Relaxed point defects in NaTaO2 (P63/mmc)

Each is one defect in a periodic cell, named by the atoms that it adds and removes. Nearby atoms may have rearranged, and its site needn't be the most stable one. Unless it was free, the lattice is the bulk crystal's, which may come from another functional.

One interstitial H atom (HNa24O48Ta24, charge +1), loosely relaxed in r2SCAN+rVV10:
97
Lattice="8.8025 5.0821 0 0 10.1643 0 0 0 11.5006" pbc="T T T"
O 0.002 1.72 1.554
O 2.946 1.71 1.558
O 1.471 4.244 1.554
O 4.405 4.249 1.556
O 7.324 4.241 1.553
O 0.003 6.78 1.557
O 2.932 6.793 1.555
O 5.861 6.794 1.554
O 1.482 9.323 1.554
O 4.4 9.33 1.554
O 7.337 9.327 1.556
O 5.873 11.872 1.555
H 0 0.013 2.868
Ta 1.536 0.902 2.866
Ta 0.002 3.405 2.864
Ta 2.943 3.412 2.868
Ta 5.866 3.399 2.866
Ta 1.472 5.927 2.866
Ta 4.384 5.946 2.866
Ta 7.262 5.983 2.865
Ta 2.939 8.484 2.868
Ta 5.858 8.494 2.866
Ta 4.419 11.024 2.867
Ta 7.332 11.012 2.866
Ta 8.8 13.486 2.865
O 0.001 1.72 4.178
O 2.947 1.71 4.175
O 1.47 4.245 4.179
O 4.406 4.25 4.177
O 7.325 4.242 4.18
O 0.003 6.781 4.176
O 2.933 6.792 4.178
O 5.861 6.793 4.178
O 1.481 9.324 4.179
O 4.402 9.33 4.18
O 7.339 9.327 4.177
O 5.874 11.873 4.178
Na 0.003 0.017 5.759
Na 1.469 2.56 5.762
Na 4.407 2.559 5.759
Na 0.003 5.096 5.759
Na 2.937 5.1 5.757
Na 5.865 5.094 5.764
Na 1.475 7.639 5.765
Na 4.401 7.642 5.759
Na 7.339 7.643 5.762
Na 2.941 10.177 5.764
Na 5.872 10.181 5.757
Na 7.332 12.72 5.765
O 1.469 0.861 7.298
O 0.002 3.402 7.297
O 2.935 3.403 7.297
O 5.869 3.402 7.298
O 1.468 5.945 7.296
O 4.403 5.945 7.298
O 7.335 5.942 7.296
O 0.002 8.485 7.296
O 2.937 8.485 7.298
O 5.872 8.485 7.296
O 4.404 11.025 7.297
O 7.338 11.026 7.297
Ta 0 1.706 8.616
Ta 2.939 1.708 8.616
Ta 4.404 4.248 8.617
Ta 7.339 4.246 8.617
Ta 1.469 4.252 8.616
Ta 0.003 6.792 8.617
Ta 2.937 6.79 8.616
Ta 5.872 6.792 8.616
Ta 1.471 9.328 8.617
Ta 4.408 9.328 8.617
Ta 7.341 9.333 8.616
Ta 5.872 11.871 8.616
O 1.468 0.86 9.935
O 0.002 3.402 9.935
O 2.935 3.403 9.936
O 5.869 3.401 9.936
O 1.468 5.944 9.937
O 4.403 5.944 9.936
O 7.335 5.941 9.937
O 0.001 8.485 9.938
O 2.937 8.484 9.935
O 5.871 8.485 9.937
O 4.404 11.025 9.936
O 7.338 11.025 9.937
Na 0 0.016 11.475
Na 1.467 2.56 11.467
Na 4.405 2.557 11.473
Na 0.003 5.093 11.474
Na 2.937 5.097 11.475
Na 5.865 5.092 11.468
Na 1.474 7.637 11.468
Na 4.399 7.638 11.473
Na 7.337 7.643 11.464
Na 2.94 10.175 11.467
Na 5.871 10.18 11.476
Na 7.332 12.719 11.468

One interstitial H atom (HNa24O48Ta24, charge -1), loosely relaxed in r2SCAN+rVV10:
97
Lattice="8.8025 5.0821 0 0 10.1643 0 0 0 11.5006" pbc="T T T"
Na 1.469 2.526 0.036
Na 0.006 5.081 0
Na 2.932 5.081 0.001
Na 5.873 5.078 0.001
Na 1.469 7.635 0.012
Na 4.405 7.626 0
Na 7.349 7.615 0.012
Na 0.014 10.17 0.036
Na 2.924 10.17 0.036
Na 5.868 10.16 0
Na 4.392 12.698 0.012
Na 7.336 12.708 0.001
O 1.468 4.231 1.539
O 4.408 4.236 1.52
O 0.002 6.769 1.52
O 2.935 6.771 1.52
O 5.866 6.778 1.519
O 4.401 9.317 1.538
O 7.333 9.318 1.519
O 5.874 11.861 1.52
O 7.341 14.401 1.54
O 0.023 1.681 1.582
O 1.468 9.34 1.582
O 2.915 11.846 1.582
Ta 5.878 3.394 2.849
Ta 1.467 5.919 2.849
Ta 4.401 5.929 2.843
Ta 5.861 8.474 2.85
Ta 7.335 11.01 2.843
Ta 2.952 3.397 2.86
Ta 7.319 5.94 2.863
Ta 0.002 8.45 2.861
Ta 2.932 8.45 2.86
Ta 8.785 8.478 2.863
Ta 4.418 11.021 2.859
Ta 1.465 0.846 3.039
O 1.469 4.249 4.186
O 4.421 4.258 4.173
O 2.947 6.749 4.172
O 5.842 6.78 4.174
O 8.581 6.905 4.174
O 1.469 9.058 4.172
O 4.416 9.309 4.184
O 7.319 9.338 4.173
O 8.793 11.829 4.173
O 5.898 11.861 4.172
O 3.158 11.986 4.171
O 7.325 14.391 4.187
H 1.468 11.008 4.835
Na 1.464 2.561 5.741
Na 2.943 5.067 5.728
Na 5.878 5.096 5.728
Na 4.386 7.623 5.728
Na 8.796 10.148 5.729
Na 2.954 10.154 5.741
Na 5.861 10.178 5.728
Na 7.353 12.704 5.728
Na 8.786 15.234 5.742
Na 4.445 2.566 5.763
Na 1.468 7.571 5.763
Na 7.292 7.647 5.765
O 0 3.385 7.319
O 2.935 3.386 7.319
O 5.878 3.393 7.312
O 1.468 5.918 7.312
O 4.402 5.93 7.305
O 7.338 5.93 7.319
O 0.002 8.471 7.319
O 2.932 8.471 7.319
O 5.86 8.476 7.312
O 4.4 11.012 7.319
O 7.336 11.01 7.305
O 1.467 0.847 7.378
Ta 0.005 1.691 8.643
Ta 1.468 4.232 8.633
Ta 4.407 4.235 8.628
Ta 0.003 6.773 8.628
Ta 2.938 6.774 8.629
Ta 5.87 6.775 8.629
Ta 1.47 9.317 8.643
Ta 4.402 9.316 8.633
Ta 7.339 9.317 8.629
Ta 2.935 11.856 8.642
Ta 5.874 11.858 8.628
Ta 7.339 14.399 8.634
O 1.469 5.929 9.945
O 4.402 5.928 9.945
O 5.871 8.469 9.946
O 7.337 11.011 9.945
O 5.869 13.551 9.946
O 0 3.388 9.953
O 2.937 3.39 9.952
O 7.334 5.928 9.953
O 0 8.467 9.952
O 2.936 8.467 9.953
O 1.468 11.01 9.969
O 4.405 11.011 9.952

One interstitial H atom (HNa24O48Ta24, atomic moments summing to 0.8 μB), loosely relaxed in r2SCAN+rVV10:
97
Lattice="8.8025 5.0821 0 0 10.1643 0 0 0 11.5006" pbc="T T T"
O 0.004 1.722 1.533
O 2.941 1.697 1.547
O 1.47 4.242 1.544
O 4.398 4.249 1.545
O 7.328 4.237 1.532
O 0.015 6.784 1.544
O 2.934 6.788 1.543
O 5.838 6.811 1.513
O 1.504 9.309 1.527
O 4.403 9.334 1.543
O 7.336 9.334 1.546
O 5.877 11.871 1.544
Ta 1.513 0.873 2.867
Ta 2.933 3.399 2.866
Ta 5.864 3.409 2.866
H 8.778 5.107 2.867
Ta 1.473 5.927 2.866
Ta 4.39 5.955 2.866
Ta 7.218 6.008 2.867
Ta 0.013 8.426 2.867
Ta 2.941 8.481 2.866
Ta 5.851 8.492 2.866
Ta 8.794 8.483 2.867
Ta 4.415 11.031 2.865
Ta 7.339 11.026 2.866
O 0.006 1.722 4.2
O 2.944 1.699 4.186
O 1.472 4.243 4.188
O 4.399 4.25 4.187
O 7.33 4.237 4.201
O 0.016 6.783 4.189
O 2.935 6.789 4.189
O 5.838 6.811 4.218
O 1.507 9.309 4.207
O 4.404 9.335 4.189
O 7.337 9.335 4.186
O 5.879 11.872 4.188
Na 0.005 0.016 5.747
Na 4.409 2.56 5.747
Na 0.004 5.095 5.749
Na 2.937 5.099 5.749
Na 5.873 10.182 5.749
Na 1.47 2.561 5.754
Na 5.864 5.097 5.755
Na 1.478 7.634 5.761
Na 4.39 7.648 5.758
Na 7.338 7.648 5.755
Na 2.947 10.178 5.76
Na 7.337 12.72 5.755
O 1.471 0.862 7.298
O 0.002 3.403 7.299
O 2.938 3.401 7.296
O 5.871 3.402 7.299
O 1.47 5.94 7.299
O 4.4 5.944 7.299
O 7.337 5.945 7.297
O 0.002 8.483 7.299
O 2.934 8.486 7.303
O 5.867 8.487 7.299
O 4.405 11.028 7.298
O 7.339 11.025 7.299
Ta 0.006 1.706 8.616
Ta 2.94 1.707 8.616
Ta 1.474 4.244 8.616
Ta 4.406 4.247 8.616
Ta 7.342 4.249 8.616
Ta 0.007 6.787 8.616
Ta 2.938 6.789 8.617
Ta 5.873 6.789 8.616
Ta 1.47 9.331 8.616
Ta 4.405 9.333 8.616
Ta 7.338 9.327 8.616
Ta 5.874 11.871 8.617
O 1.471 0.86 9.935
O 0.003 3.401 9.934
O 2.939 3.399 9.937
O 5.871 3.401 9.934
O 1.47 5.938 9.934
O 4.402 5.942 9.933
O 7.338 5.943 9.934
O 0.003 8.482 9.935
O 2.936 8.484 9.93
O 5.868 8.484 9.934
O 4.406 11.026 9.935
O 7.34 11.023 9.935
Na 0.004 0.013 11.486
Na 1.469 2.556 11.478
Na 4.408 2.556 11.486
Na 0.004 5.092 11.483
Na 2.937 5.095 11.484
Na 5.865 5.093 11.478
Na 1.477 7.631 11.471
Na 4.39 7.643 11.474
Na 7.337 7.643 11.476
Na 2.944 10.175 11.472
Na 5.872 10.179 11.484
Na 7.336 12.717 11.478
